Relaxed structures from a DFT study of AlMeCl2 adsorbed on bare C54-TiSi2(001)

They can include metastable forms and reference structures, such as a clean host or a free molecule. Learned potentials proposed many of the starting structures, and made any amorphous part.

A slab (AlCCl2H3Si64Ti32), relaxed in r2SCAN+rVV10 with the first 48 atoms held:
103
Lattice="12.5473 0 0 -1.763 12.492 0 0 0 27" pbc="T T F"
Si 4.962 0.254 5
Ti 2.242 0.781 5
Si 12.07 1.307 5
Si 9.447 1.816 5
Ti 6.727 2.342 5
Si 4.008 2.869 5
Si 1.384 3.377 5
Ti 11.212 3.904 5
Si 8.493 4.43 5
Si 5.869 4.939 5
Ti 3.15 5.465 5
Si 0.43 5.992 5
Si 10.354 6.5 5
Ti 7.635 7.027 5
Si 4.915 7.553 5
Si 2.292 8.062 5
Ti -0.428 8.588 5
Si 9.4 9.115 5
Si 6.776 9.623 5
Ti 4.057 10.15 5
Si 1.337 10.676 5
Si -1.286 11.184 5
Ti 8.542 11.711 5
Si 5.822 12.238 5
Ti 0 0 7.127
Si 9.828 0.527 7.127
Si 7.204 1.035 7.127
Ti 4.485 1.562 7.127
Si 1.765 2.088 7.127
Si 11.689 2.596 7.127
Ti 8.97 3.123 7.127
Si 6.25 3.65 7.127
Si 3.627 4.158 7.127
Ti 0.907 4.684 7.127
Si 10.735 5.211 7.127
Si 8.112 5.719 7.127
Ti 5.392 6.246 7.127
Si 2.673 6.773 7.127
Si 0.049 7.281 7.127
Ti 9.877 7.808 7.127
Si 7.157 8.334 7.127
Si 4.534 8.842 7.127
Ti 1.815 9.369 7.127
Si -0.905 9.896 7.127
Si 9.019 10.404 7.127
Ti 6.299 10.931 7.127
Si 3.58 11.457 7.127
Si 0.956 11.965 7.127
Ti 11.658 6.25 9.244
Ti 8.094 9.367 9.242
Ti 4.521 12.484 9.23
Si 3.559 0.539 9.331
Si 0.92 1.049 9.253
Ti 10.763 1.561 9.349
Si 8.058 2.068 9.252
Si 5.428 2.566 9.32
Ti 2.695 3.129 9.266
Si -0.032 3.71 9.287
Si 9.87 4.2 9.254
Ti 7.189 4.688 9.341
Si 4.494 5.165 9.291
Si 1.846 5.683 9.271
Si 8.929 6.823 9.287
Si 6.299 7.313 9.258
Si 0.906 8.315 9.262
Si 10.821 8.797 9.285
Si 5.354 9.94 9.283
Si 2.72 10.463 9.287
Ti 0.017 10.929 9.33
Si 9.878 11.414 9.255
Si 7.244 11.908 9.284
Ti 3.602 7.817 9.352
Si 11.274 0.016 11.393
Ti 8.641 0.761 11.374
Si 5.932 1.222 11.395
Si 2.978 1.931 11.434
Ti 0.301 2.355 11.372
Si 10.236 3.104 11.385
Si 7.732 3.181 11.367
Si 2.119 4.408 11.38
Ti 9.348 5.523 11.386
Si 6.664 6.204 11.382
Si 4.135 6.31 11.398
Ti 1.435 6.996 11.386
Ti 5.763 8.629 11.393
Si 3.058 9.329 11.392
Si 0.524 9.421 11.39
Ti 10.395 10.09 11.387
Si 5.069 11.267 11.408
Si -0.521 12.416 11.368
Ti 4.972 3.828 11.523
Si -0.478 5.069 11.475
Si 11.258 7.434 11.461
Si 8.483 8.188 11.464
Si 7.657 10.558 11.458
Ti 2.266 11.805 11.556
Al 3.375 2.026 13.828
Cl 5.091 3.478 14.043
Cl 2.213 12.324 14.056
H 1.166 1.755 15.072
H 1.706 3.44 15.134
C 2.041 2.401 15.192
H 2.434 2.232 16.198

A slab (AlCCl2H3Si64Ti32), relaxed in r2SCAN+rVV10 with the first 48 atoms held:
103
Lattice="12.5473 0 0 -1.763 12.492 0 0 0 27" pbc="T T F"
Si 4.962 0.254 5
Ti 2.242 0.781 5
Si 12.07 1.307 5
Si 9.447 1.816 5
Ti 6.727 2.342 5
Si 4.008 2.869 5
Si 1.384 3.377 5
Ti 11.212 3.904 5
Si 8.493 4.43 5
Si 5.869 4.939 5
Ti 3.15 5.465 5
Si 0.43 5.992 5
Si 10.354 6.5 5
Ti 7.635 7.027 5
Si 4.915 7.553 5
Si 2.292 8.062 5
Ti -0.428 8.588 5
Si 9.4 9.115 5
Si 6.776 9.623 5
Ti 4.057 10.15 5
Si 1.337 10.676 5
Si -1.286 11.184 5
Ti 8.542 11.711 5
Si 5.822 12.238 5
Ti 0 0 7.127
Si 9.828 0.527 7.127
Si 7.204 1.035 7.127
Ti 4.485 1.562 7.127
Si 1.765 2.088 7.127
Si 11.689 2.596 7.127
Ti 8.97 3.123 7.127
Si 6.25 3.65 7.127
Si 3.627 4.158 7.127
Ti 0.907 4.684 7.127
Si 10.735 5.211 7.127
Si 8.112 5.719 7.127
Ti 5.392 6.246 7.127
Si 2.673 6.773 7.127
Si 0.049 7.281 7.127
Ti 9.877 7.808 7.127
Si 7.157 8.334 7.127
Si 4.534 8.842 7.127
Ti 1.815 9.369 7.127
Si -0.905 9.896 7.127
Si 9.019 10.404 7.127
Ti 6.299 10.931 7.127
Si 3.58 11.457 7.127
Si 0.956 11.965 7.127
Ti 2.677 3.127 9.239
Si 4.446 5.22 9.237
Ti 11.66 6.237 9.247
Ti 8.135 9.357 9.246
Si 5.577 9.739 9.197
Si 2.58 10.53 9.213
Si 3.549 0.593 9.346
Si 0.906 1.054 9.265
Ti 10.735 1.579 9.344
Si 8.025 2.106 9.301
Si 5.424 2.592 9.252
Si -0.054 3.684 9.279
Si 9.872 4.215 9.258
Ti 7.173 4.699 9.272
Si 1.836 5.694 9.311
Si 8.931 6.818 9.28
Si 6.344 7.247 9.29
Ti 3.601 7.828 9.328
Si 0.934 8.235 9.268
Si 10.832 8.806 9.259
Si 9.87 11.441 9.252
Ti 6.282 0.001 9.367
Ti 0.025 10.931 9.36
Si 7.242 11.903 9.354
Si 4.143 10.257 10.916
Si 4.037 6.355 11.308
Si 0.679 9.371 11.312
Si 11.275 0.027 11.388
Ti 8.711 0.861 11.402
Si 5.484 1.478 11.419
Ti 0.356 2.364 11.388
Si 10.203 3.139 11.395
Si 7.63 3.361 11.424
Ti 4.902 3.927 11.369
Si 2.218 4.34 11.416
Si -0.466 4.926 11.406
Ti 9.366 5.558 11.407
Si 6.652 6.003 11.388
Si 11.193 7.581 11.358
Si 8.606 8.167 11.434
Ti 10.447 10.13 11.361
Si -0.53 12.434 11.388
Si 3.012 1.955 11.495
Ti 1.29 6.899 11.549
Ti 5.854 8.487 11.531
Si 7.671 10.527 11.505
Ti 2.167 11.728 11.589
Si 4.871 12.129 12.155
Al 3.028 8.886 12.75
H 5.797 9.063 13.581
C 4.797 8.611 13.778
Cl 1.831 7.25 13.912
Cl 2.169 10.767 13.923
H 4.943 7.596 14.151
H 4.503 9.227 14.636

A slab (AlCCl2H3Si64Ti32), relaxed in r2SCAN+rVV10 with the first 48 atoms held:
103
Lattice="12.5473 0 0 -1.763 12.492 0 0 0 27" pbc="T T F"
Si 4.962 0.254 5
Ti 2.242 0.781 5
Si 12.07 1.307 5
Si 9.447 1.816 5
Ti 6.727 2.342 5
Si 4.008 2.869 5
Si 1.384 3.377 5
Ti 11.212 3.904 5
Si 8.493 4.43 5
Si 5.869 4.939 5
Ti 3.15 5.465 5
Si 0.43 5.992 5
Si 10.354 6.5 5
Ti 7.635 7.027 5
Si 4.915 7.553 5
Si 2.292 8.062 5
Ti -0.428 8.588 5
Si 9.4 9.115 5
Si 6.776 9.623 5
Ti 4.057 10.15 5
Si 1.337 10.676 5
Si -1.286 11.184 5
Ti 8.542 11.711 5
Si 5.822 12.238 5
Ti 0 0 7.127
Si 9.828 0.527 7.127
Si 7.204 1.035 7.127
Ti 4.485 1.562 7.127
Si 1.765 2.088 7.127
Si 11.689 2.596 7.127
Ti 8.97 3.123 7.127
Si 6.25 3.65 7.127
Si 3.627 4.158 7.127
Ti 0.907 4.684 7.127
Si 10.735 5.211 7.127
Si 8.112 5.719 7.127
Ti 5.392 6.246 7.127
Si 2.673 6.773 7.127
Si 0.049 7.281 7.127
Ti 9.877 7.808 7.127
Si 7.157 8.334 7.127
Si 4.534 8.842 7.127
Ti 1.815 9.369 7.127
Si -0.905 9.896 7.127
Si 9.019 10.404 7.127
Ti 6.299 10.931 7.127
Si 3.58 11.457 7.127
Si 0.956 11.965 7.127
Ti 2.702 3.122 9.248
Ti -0.876 6.24 9.242
Ti 8.08 9.366 9.236
Si 9.878 11.417 9.232
Ti 4.502 12.488 9.244
Si 3.532 0.576 9.288
Si 0.901 1.08 9.285
Ti 10.757 1.559 9.335
Si 8.048 2.046 9.302
Si 5.438 2.545 9.293
Si -0.039 3.678 9.341
Si 9.896 4.182 9.277
Ti 7.187 4.682 9.32
Si 4.483 5.179 9.259
Si 1.851 5.664 9.293
Si 8.93 6.824 9.285
Si 6.301 7.308 9.258
Ti 3.603 7.809 9.347
Si 0.907 8.301 9.262
Si 10.821 8.796 9.288
Si 5.354 9.941 9.29
Si 2.726 10.437 9.26
Ti 0.031 10.926 9.322
Si 7.239 11.939 9.328
Si 11.28 0.032 11.3
Si 5.842 1.22 11.434
Si 3.147 1.914 11.44
Si 10.265 3.012 11.442
Si 7.705 3.24 11.399
Ti 5.011 3.865 11.401
Si 2.238 4.337 11.448
Ti 9.347 5.513 11.389
Si 6.661 6.171 11.375
Si 4.135 6.295 11.379
Ti 1.43 6.981 11.391
Si 11.23 7.461 11.444
Si 8.532 8.161 11.433
Ti 5.779 8.625 11.391
Si 3.068 9.325 11.389
Si 0.535 9.428 11.387
Ti 10.398 10.114 11.392
Si 4.962 11.268 11.438
Ti 2.195 11.759 11.394
Si -0.484 12.384 11.368
Si -0.493 5.066 11.47
Si 7.672 10.542 11.452
Ti 8.581 0.728 11.555
Ti 0.391 2.338 11.564
Al 10.455 2.57 13.817
Cl 9.123 0.755 14.044
Cl 0.089 2.066 14.077
H 8.882 4.194 15.007
H 10.532 4.842 14.977
C 9.939 3.932 15.105
H 10.095 3.578 16.129

A slab (AlCCl2H3Si64Ti32), relaxed in r2SCAN+rVV10 with the first 48 atoms held:
103
Lattice="12.5473 0 0 -1.763 12.492 0 0 0 27" pbc="T T F"
Si 4.962 0.254 5
Ti 2.242 0.781 5
Si 12.07 1.307 5
Si 9.447 1.816 5
Ti 6.727 2.342 5
Si 4.008 2.869 5
Si 1.384 3.377 5
Ti 11.212 3.904 5
Si 8.493 4.43 5
Si 5.869 4.939 5
Ti 3.15 5.465 5
Si 0.43 5.992 5
Si 10.354 6.5 5
Ti 7.635 7.027 5
Si 4.915 7.553 5
Si 2.292 8.062 5
Ti -0.428 8.588 5
Si 9.4 9.115 5
Si 6.776 9.623 5
Ti 4.057 10.15 5
Si 1.337 10.676 5
Si -1.286 11.184 5
Ti 8.542 11.711 5
Si 5.822 12.238 5
Ti 0 0 7.127
Si 9.828 0.527 7.127
Si 7.204 1.035 7.127
Ti 4.485 1.562 7.127
Si 1.765 2.088 7.127
Si 11.689 2.596 7.127
Ti 8.97 3.123 7.127
Si 6.25 3.65 7.127
Si 3.627 4.158 7.127
Ti 0.907 4.684 7.127
Si 10.735 5.211 7.127
Si 8.112 5.719 7.127
Ti 5.392 6.246 7.127
Si 2.673 6.773 7.127
Si 0.049 7.281 7.127
Ti 9.877 7.808 7.127
Si 7.157 8.334 7.127
Si 4.534 8.842 7.127
Ti 1.815 9.369 7.127
Si -0.905 9.896 7.127
Si 9.019 10.404 7.127
Ti 6.299 10.931 7.127
Si 3.58 11.457 7.127
Si 0.956 11.965 7.127
Ti 2.736 3.115 9.246
Si 0.175 3.505 9.206
Si 9.728 4.278 9.205
Si 4.469 5.202 9.248
Ti 8.073 9.368 9.239
Si 9.847 11.463 9.237
Si 3.545 0.573 9.283
Si 0.948 1.006 9.289
Ti 10.757 1.574 9.324
Si 8.096 2.016 9.286
Si 5.435 2.567 9.251
Ti 7.172 4.694 9.334
Si 8.937 6.836 9.346
Si 6.304 7.298 9.267
Ti 3.581 7.826 9.343
Si 0.871 8.345 9.299
Si 10.816 8.831 9.254
Si 5.341 9.925 9.276
Si 2.723 10.458 9.258
Ti 0.025 10.94 9.275
Si 7.231 11.938 9.31
Ti 4.512 12.488 9.26
Si 1.843 5.662 9.351
Ti 11.666 6.231 9.377
Si 11.235 3.912 10.93
Si 11.207 0.107 11.307
Si 7.757 3.187 11.32
Si 5.783 1.363 11.352
Si 3.221 1.922 11.429
Ti 5.039 3.895 11.358
Si 6.639 6.168 11.395
Si 4.126 6.288 11.378
Ti 1.523 7.092 11.409
Si 10.915 7.72 11.424
Ti 5.758 8.604 11.389
Si 3.054 9.378 11.393
Si 0.482 9.595 11.421
Ti 10.302 10.171 11.369
Si 7.613 10.588 11.416
Si 4.971 11.161 11.407
Ti 2.222 11.801 11.407
Si -0.493 12.255 11.384
Ti 8.448 0.673 11.532
Si 2.276 4.315 11.489
Si 8.416 8.201 11.495
Ti 0.515 2.245 11.555
Ti 9.322 5.471 11.553
Si -0.54 5.822 12.134
Al 9.869 3.051 12.95
H 8.997 5.637 13.723
Cl 11.993 2.473 13.8
Cl 8.925 1.177 13.899
C 9.325 4.636 14.072
H 8.456 4.273 14.632
H 10.137 4.853 14.77

A slab (AlCCl2H3Si64Ti32), relaxed in r2SCAN+rVV10 with the first 48 atoms held:
103
Lattice="12.5473 0 0 -1.763 12.492 0 0 0 27" pbc="T T F"
Si 4.962 0.254 5
Ti 2.242 0.781 5
Si 12.07 1.307 5
Si 9.447 1.816 5
Ti 6.727 2.342 5
Si 4.008 2.869 5
Si 1.384 3.377 5
Ti 11.212 3.904 5
Si 8.493 4.43 5
Si 5.869 4.939 5
Ti 3.15 5.465 5
Si 0.43 5.992 5
Si 10.354 6.5 5
Ti 7.635 7.027 5
Si 4.915 7.553 5
Si 2.292 8.062 5
Ti -0.428 8.588 5
Si 9.4 9.115 5
Si 6.776 9.623 5
Ti 4.057 10.15 5
Si 1.337 10.676 5
Si -1.286 11.184 5
Ti 8.542 11.711 5
Si 5.822 12.238 5
Ti 0 0 7.127
Si 9.828 0.527 7.127
Si 7.204 1.035 7.127
Ti 4.485 1.562 7.127
Si 1.765 2.088 7.127
Si 11.689 2.596 7.127
Ti 8.97 3.123 7.127
Si 6.25 3.65 7.127
Si 3.627 4.158 7.127
Ti 0.907 4.684 7.127
Si 10.735 5.211 7.127
Si 8.112 5.719 7.127
Ti 5.392 6.246 7.127
Si 2.673 6.773 7.127
Si 0.049 7.281 7.127
Ti 9.877 7.808 7.127
Si 7.157 8.334 7.127
Si 4.534 8.842 7.127
Ti 1.815 9.369 7.127
Si -0.905 9.896 7.127
Si 9.019 10.404 7.127
Ti 6.299 10.931 7.127
Si 3.58 11.457 7.127
Si 0.956 11.965 7.127
Si 0.917 1.045 9.25
Si 8.212 1.958 9.212
Si 5.215 2.748 9.209
Ti 2.649 3.133 9.246
Ti -0.877 6.25 9.237
Si 6.33 7.278 9.234
Ti 8.108 9.364 9.241
Si 3.546 0.588 9.349
Si -0.046 3.698 9.263
Si 9.848 4.246 9.272
Ti 7.184 4.669 9.335
Si 4.44 5.24 9.289
Si 1.852 5.675 9.281
Si 8.945 6.797 9.313
Ti 3.609 7.8 9.277
Si 0.911 8.274 9.255
Si 10.839 8.797 9.286
Si 5.361 9.909 9.252
Si 2.756 10.394 9.294
Ti 0.048 10.911 9.345
Si 9.882 11.429 9.266
Si 7.237 11.899 9.346
Ti 6.268 0.009 9.365
Ti 10.769 1.553 9.353
Si 6.692 2.31 10.937
Si 10.194 3.104 11.306
Si 6.731 6.153 11.305
Si 11.321 0.048 11.391
Ti 0.343 2.359 11.352
Si 2.16 4.318 11.434
Si -0.4 4.952 11.378
Si 4.134 6.483 11.384
Ti 1.428 6.941 11.409
Si 11.262 7.5 11.424
Si 8.56 8.149 11.422
Ti 5.866 8.573 11.364
Si 3.143 9.16 11.415
Si 0.574 9.353 11.387
Ti 10.426 10.112 11.39
Si 5.256 11.026 11.42
Ti 2.092 11.643 11.402
Si -0.488 12.461 11.389
Si 3.11 1.942 11.493
Ti 9.475 5.569 11.53
Si 7.759 10.542 11.489
Ti 8.623 0.767 11.582
Ti 4.87 4.004 11.553
Si 5.908 0.421 12.128
Al 8.022 3.562 12.771
H 9.838 5.679 13.632
Cl 5.925 3.857 13.803
C 8.887 5.13 13.806
Cl 8.658 1.674 13.964
H 8.155 5.853 14.168
H 9.164 4.489 14.652

A slab (AlCCl2H3Si64Ti32), relaxed in rev-vdW-DF2 with the first 48 atoms held:
103
Lattice="12.6175 0 0 -1.7729 12.5619 0 0 0 27.1512" pbc="T T F"
Si 4.99 0.255 5.028
Ti 2.255 0.785 5.028
Si 12.138 1.314 5.028
Si 9.5 1.826 5.028
Ti 6.765 2.355 5.028
Si 4.03 2.885 5.028
Si 1.392 3.396 5.028
Ti 11.275 3.926 5.028
Si 8.541 4.455 5.028
Si 5.902 4.967 5.028
Ti 3.168 5.496 5.028
Si 0.432 6.026 5.028
Si 10.412 6.536 5.028
Ti 7.678 7.066 5.028
Si 4.942 7.595 5.028
Si 2.305 8.107 5.028
Ti -0.43 8.636 5.028
Si 9.453 9.166 5.028
Si 6.814 9.677 5.028
Ti 4.08 10.207 5.028
Si 1.344 10.736 5.028
Si -1.293 11.247 5.028
Ti 8.59 11.777 5.028
Si 5.855 12.306 5.028
Ti 0 0 7.167
Si 9.883 0.53 7.167
Si 7.244 1.041 7.167
Ti 4.51 1.571 7.167
Si 1.775 2.1 7.167
Si 11.755 2.611 7.167
Ti 9.02 3.141 7.167
Si 6.285 3.67 7.167
Si 3.647 4.181 7.167
Ti 0.912 4.71 7.167
Si 10.795 5.24 7.167
Si 8.157 5.751 7.167
Ti 5.422 6.281 7.167
Si 2.688 6.811 7.167
Si 0.049 7.322 7.167
Ti 9.932 7.852 7.167
Si 7.197 8.381 7.167
Si 4.559 8.892 7.167
Ti 1.825 9.421 7.167
Si -0.91 9.951 7.167
Si 9.069 10.462 7.167
Ti 6.334 10.992 7.167
Si 3.6 11.521 7.167
Si 0.961 12.032 7.167
Si 3.546 0.58 9.334
Si 0.899 1.062 9.312
Si 8.106 2.055 9.318
Ti 2.699 3.14 9.299
Si -0.025 3.72 9.331
Si 9.919 4.208 9.305
Si 4.513 5.192 9.339
Si 1.863 5.703 9.332
Ti 11.729 6.283 9.292
Si 8.992 6.857 9.333
Si 6.33 7.34 9.311
Si 0.912 8.345 9.305
Si 10.872 8.845 9.342
Ti 8.134 9.424 9.296
Si 5.4 9.987 9.32
Si 2.728 10.476 9.313
Si 9.924 11.5 9.311
Ti 4.529 12.558 9.321
Ti 10.821 1.575 9.389
Si 5.448 2.601 9.383
Ti 7.227 4.715 9.362
Ti 3.626 7.837 9.394
Ti 0.02 10.985 9.39
Si 7.26 12.003 9.387
Si 11.316 0.062 11.442
Ti 0.374 2.387 11.433
Si 10.346 3.115 11.444
Si 7.788 3.262 11.378
Ti 9.434 5.546 11.435
Si 6.748 6.22 11.44
Ti 1.444 7.019 11.443
Ti 5.816 8.665 11.438
Si 0.52 9.456 11.448
Ti 10.445 10.165 11.446
Si 5.028 11.227 11.444
Ti 2.14 11.773 11.419
Si 5.792 1.133 11.509
Si 3.165 1.91 11.506
Si 2.224 4.377 11.496
Si -0.433 5.074 11.51
Si 4.174 6.35 11.458
Si 11.313 7.487 11.521
Si 8.579 8.197 11.505
Si 3.072 9.336 11.462
Si 7.708 10.604 11.544
Si -0.522 12.496 11.463
Ti 8.585 0.779 11.584
Ti 5.049 3.884 11.6
Al 6.212 1.302 13.9
Cl 8.477 1.069 14.099
Cl 5.643 3.539 14.057
C 5.321 0.33 15.342
H 4.227 0.422 15.254
H 3.808 11.822 15.307
H 5.611 0.717 16.331

A slab (AlCCl2H3Si64Ti32), relaxed in vdW-DF2 with the first 48 atoms held:
103
Lattice="12.8861 0 0 -1.8106 12.8293 0 0 0 27.729" pbc="T T F"
Si 5.096 0.261 5.135
Ti 2.303 0.802 5.135
Si 12.396 1.342 5.135
Si 9.702 1.865 5.135
Ti 6.909 2.405 5.135
Si 4.116 2.946 5.135
Si 1.421 3.468 5.135
Ti 11.515 4.009 5.135
Si 8.722 4.55 5.135
Si 6.028 5.072 5.135
Ti 3.235 5.613 5.135
Si 0.442 6.154 5.135
Si 10.634 6.676 5.135
Ti 7.841 7.217 5.135
Si 5.048 7.757 5.135
Si 2.354 8.28 5.135
Ti -0.44 8.82 5.135
Si 9.654 9.361 5.135
Si 6.959 9.883 5.135
Ti 4.166 10.424 5.135
Si 1.373 10.964 5.135
Si -1.321 11.486 5.135
Ti 8.773 12.027 5.135
Si 5.979 12.568 5.135
Ti 0 0 7.319
Si 10.093 0.541 7.319
Si 7.399 1.063 7.319
Ti 4.606 1.604 7.319
Si 1.813 2.144 7.319
Si 12.005 2.666 7.319
Ti 9.212 3.207 7.319
Si 6.419 3.749 7.319
Si 3.725 4.27 7.319
Ti 0.931 4.811 7.319
Si 11.025 5.352 7.319
Si 8.331 5.873 7.319
Ti 5.538 6.415 7.319
Si 2.745 6.956 7.319
Si 0.05 7.478 7.319
Ti 10.144 8.019 7.319
Si 7.35 8.559 7.319
Si 4.656 9.081 7.319
Ti 1.864 9.622 7.319
Si -0.929 10.163 7.319
Si 9.262 10.685 7.319
Ti 6.469 11.226 7.319
Si 3.677 11.766 7.319
Si 0.982 12.288 7.319
Ti 6.426 0.007 9.518
Si 3.666 0.551 9.498
Si 0.932 1.031 9.479
Si 8.239 2.165 9.514
Si 5.544 2.665 9.521
Ti 2.776 3.195 9.514
Si -0.007 3.813 9.494
Si 10.204 4.224 9.478
Ti 7.396 4.823 9.508
Si 1.899 5.839 9.472
Si 9.337 6.926 9.492
Si 6.393 7.503 9.472
Si 1.022 8.51 9.466
Si 10.935 9.121 9.491
Si 5.519 10.226 9.477
Si 2.738 10.623 9.54
Ti 0.016 11.226 9.526
Si 10.043 11.822 9.504
Ti 11.07 1.599 9.563
Si 4.674 5.326 9.587
Ti -0.886 6.431 9.607
Ti 3.725 7.985 9.578
Ti 8.274 9.635 9.619
Si 7.412 12.289 9.567
Si 7.804 7.074 11.4
Si -0.43 8.918 11.362
Ti 0.517 2.422 11.536
Si 3.357 1.762 11.635
Si 7.916 3.451 11.594
Si 2.481 4.778 11.61
Ti 9.818 5.549 11.607
Ti 1.52 7.194 11.635
Ti 5.882 8.842 11.603
Ti 10.478 10.489 11.633
Si 4.892 11.263 11.642
Ti 2.185 11.953 11.601
Si 11.847 0.202 11.732
Ti 8.643 0.874 11.734
Si 10.426 3.04 11.651
Si 2.992 9.453 11.728
Si -0.384 12.738 11.678
Ti 5.104 3.848 11.779
Si -0.034 4.934 11.782
Si 4.585 6.46 11.758
Si 7.44 11.131 11.799
Si 5.911 0.782 11.979
Si 11.868 6.907 12.591
Si 8.429 9.144 12.551
Al 6.374 1.32 14.344
Cl 5.63 3.532 14.318
Cl 8.651 1.213 14.398
C 5.586 0.413 15.896
H 4.493 0.451 15.859
H 4.079 12.191 15.922
H 5.905 0.877 16.834

A slab (AlCCl2H3Si64Ti32), relaxed in optB88-vdW with the first 48 atoms held:
103
Lattice="12.6778 0 0 -1.7814 12.6219 0 0 0 27.2808" pbc="T T F"
Si 5.014 0.257 5.052
Ti 2.265 0.789 5.052
Si 12.195 1.321 5.052
Si 9.545 1.835 5.052
Ti 6.797 2.366 5.052
Si 4.05 2.899 5.052
Si 1.398 3.412 5.052
Ti 11.329 3.945 5.052
Si 8.581 4.476 5.052
Si 5.93 4.99 5.052
Ti 3.183 5.522 5.052
Si 0.434 6.054 5.052
Si 10.462 6.568 5.052
Ti 7.714 7.1 5.052
Si 4.966 7.632 5.052
Si 2.316 8.146 5.052
Ti -0.433 8.677 5.052
Si 9.498 9.21 5.052
Si 6.847 9.723 5.052
Ti 4.099 10.256 5.052
Si 1.351 10.787 5.052
Si -1.299 11.3 5.052
Ti 8.631 11.833 5.052
Si 5.883 12.365 5.052
Ti 0 0 7.201
Si 9.93 0.532 7.201
Si 7.279 1.046 7.201
Ti 4.532 1.578 7.201
Si 1.783 2.11 7.201
Si 11.811 2.623 7.201
Ti 9.063 3.156 7.201
Si 6.315 3.688 7.201
Si 3.665 4.201 7.201
Ti 0.916 4.733 7.201
Si 10.847 5.265 7.201
Si 8.196 5.779 7.201
Ti 5.448 6.311 7.201
Si 2.701 6.843 7.201
Si 0.049 7.357 7.201
Ti 9.98 7.889 7.201
Si 7.231 8.421 7.201
Si 4.581 8.934 7.201
Ti 1.834 9.466 7.201
Si -0.914 9.999 7.201
Si 9.113 10.512 7.201
Ti 6.364 11.045 7.201
Si 3.617 11.576 7.201
Si 0.966 12.089 7.201
Ti 2.711 3.156 9.331
Si 9.963 4.23 9.344
Ti -0.892 6.313 9.324
Si 6.356 7.376 9.35
Si 0.921 8.381 9.344
Ti 8.172 9.47 9.329
Si 3.555 0.592 9.373
Si 0.897 1.068 9.353
Ti 10.871 1.582 9.438
Si 8.145 2.063 9.357
Si 5.477 2.605 9.433
Si -0.024 3.744 9.371
Ti 7.263 4.739 9.412
Si 4.538 5.213 9.379
Si 1.876 5.718 9.373
Si 9.036 6.899 9.373
Ti 3.642 7.875 9.448
Si 10.923 8.878 9.382
Si 5.421 10.045 9.36
Si 2.734 10.528 9.353
Ti 0.018 11.036 9.441
Si 9.973 11.554 9.351
Si 7.293 12.056 9.431
Ti 4.549 12.619 9.361
Si 7.85 3.266 11.42
Ti 2.113 11.831 11.447
Si 11.369 0.037 11.492
Ti 0.359 2.4 11.465
Si 10.399 3.16 11.495
Ti 9.473 5.585 11.466
Si 6.782 6.28 11.49
Si 4.214 6.354 11.506
Ti 1.471 7.043 11.471
Ti 5.83 8.711 11.467
Si 3.068 9.41 11.515
Si 0.52 9.461 11.502
Ti 10.501 10.204 11.476
Si 5.065 11.282 11.496
Si -0.547 12.579 11.518
Ti 8.632 0.785 11.621
Si 5.799 1.085 11.585
Si 3.186 1.955 11.567
Ti 5.091 3.904 11.637
Si 2.231 4.363 11.56
Si -0.439 5.125 11.573
Si 11.392 7.488 11.591
Si 8.598 8.259 11.567
Si 7.755 10.622 11.609
Al 6.254 1.337 13.961
Cl 8.516 1.076 14.148
Cl 5.704 3.575 14.104
H 4.271 0.474 15.321
C 5.362 0.38 15.411
H 3.836 11.934 15.384
H 5.651 0.772 16.395

The free adsorbate (AlCCl2H3), relaxed in optB88-vdW:
7
AlCCl2H3
Al 0.453 0.61 -0.584
C -0.445 -0.628 0.6
H -1.38 -0.978 0.144
H -0.712 -0.141 1.545
H 0.174 -1.505 0.816
Cl 2.187 0.084 -1.645
Cl -0.276 2.558 -0.877
